Relaxed crystal structures

RbEuO2 (R-3m), relaxed in r2SCAN+rVV10:
{"group": "R-3m", "cell": {"a": 3.565, "c": 19.287}, "sites": [["Rb", "3a", 0, 0, 0], ["Eu", "3b", 0, 0, 0.5], ["O", "6c", 0, 0, 0.2262]]}

NaEuO2 (R-3m), relaxed in r2SCAN+rVV10:
{"group": "R-3m", "cell": {"a": 3.49, "c": 16.245}, "sites": [["Na", "3a", 0, 0, 0], ["Eu", "3b", 0, 0, 0.5], ["O", "6c", 0, 0, 0.239]]}

EuOCl (R-3m), relaxed in r2SCAN+rVV10:
{"group": "R-3m", "cell": {"a": 3.879, "c": 27.801}, "sites": [["Eu", "6c", 0, 0, 0.1141], ["O", "6c", 0, 0, 0.1973], ["Cl", "6c", 0, 0, 0.3856]]}

EuBO3 (R3m), relaxed in r2SCAN+rVV10:
{"group": "R3m", "cell": {"a": 5.02, "c": 7.698}, "sites": [["Eu", "3a", 0, 0, 0], ["B", "3a", 0, 0, 0.4507], ["O", "9b", 0.1563, 0.8437, 0.438]]}

Eu2O3 (P-3m1), relaxed in r2SCAN+rVV10:
{"group": "P-3m1", "cell": {"a": 3.758, "c": 5.787}, "sites": [["Eu", "2d", "1/3", "2/3", 0.2427], ["O", "2d", "1/3", "2/3", 0.6502], ["O", "1a", 0, 0, 0]]}

EuYO3 (P3m1), relaxed in r2SCAN:
{"group": "P3m1", "cell": {"a": 3.711, "c": 5.857}, "sites": [["Eu", "1b", "1/3", "2/3", 0.25], ["Y", "1c", "2/3", "1/3", 0.7571], ["O", "1b", "1/3", "2/3", 0.6692], ["O", "1c", "2/3", "1/3", 0.3713], ["O", "1a", 0, 0, 0.0145]]}

LaEuO3 (P3m1), relaxed in r2SCAN:
{"group": "P3m1", "cell": {"a": 3.856, "c": 5.983}, "sites": [["Eu", "1b", "1/3", "2/3", 0.242], ["La", "1c", "2/3", "1/3", 0.752], ["O", "1b", "1/3", "2/3", 0.633], ["O", "1c", "2/3", "1/3", 0.337], ["O", "1a", 0, 0, 0]]}

Eu2O2S (P-3m1), relaxed in r2SCAN+rVV10:
{"group": "P-3m1", "cell": {"a": 3.871, "c": 6.689}, "sites": [["Eu", "2d", "1/3", "2/3", 0.281], ["O", "2d", "1/3", "2/3", 0.6295], ["S", "1a", 0, 0, 0]]}
